Relaxed crystal structures

Li2BeSiS4 (I-4), relaxed in r2SCAN+rVV10:
{"group": "I-4", "cell": {"a": 5.466, "c": 9.427}, "sites": [["Li", "2a", 0, 0, 0], ["Li", "2c", 0, 0.5, 0.25], ["Be", "2b", 0, 0, 0.5], ["Si", "2d", 0, 0.5, 0.75], ["S", "8g", 0.2051, 0.2517, 0.6226]]}

Rb2CdSiSe4 (I-42m), relaxed in r2SCAN+rVV10:
{"group": "I-42m", "cell": {"a": 8.205, "c": 6.799}, "sites": [["Rb", "4c", 0, 0.5, 0], ["Cd", "2a", 0, 0, 0], ["Si", "2b", 0, 0, 0.5], ["Se", "8i", 0.1563, 0.1563, 0.2907]]}

Cu2CdSiSe3S (Cm), relaxed in r2SCAN+rVV10:
{"group": "Cm", "cell": {"a": 7.97, "b": 7.991, "c": 6.62, "beta": 126.4}, "sites": [["Cu", "4b", 0, 0.2359, 0], ["Cd", "2a", 0.4875, 0, 0.4783], ["Si", "2a", -0.0005, 0, 0.4807], ["Se", "2a", 0.6415, 0, 0.2164], ["Se", "4b", 0.1278, 0.2239, 0.7493], ["S", "2a", 0.0896, 0, 0.2315]]}
